Relaxed crystal structures

SbAsS3 (Pnma), relaxed in r2SCAN+D4:
{"group": "Pnma", "cell": {"a": 11.308, "b": 3.708, "c": 11.381}, "sites": [["Sb", "4c", 0.1749, 0.25, 0.0264], ["As", "4c", 0.0449, 0.25, 0.6248], ["S", "4c", 0.1179, 0.25, 0.4409], ["S", "4c", 0.3211, 0.25, 0.1949], ["S", "4c", 0.4354, 0.25, 0.6268]]}
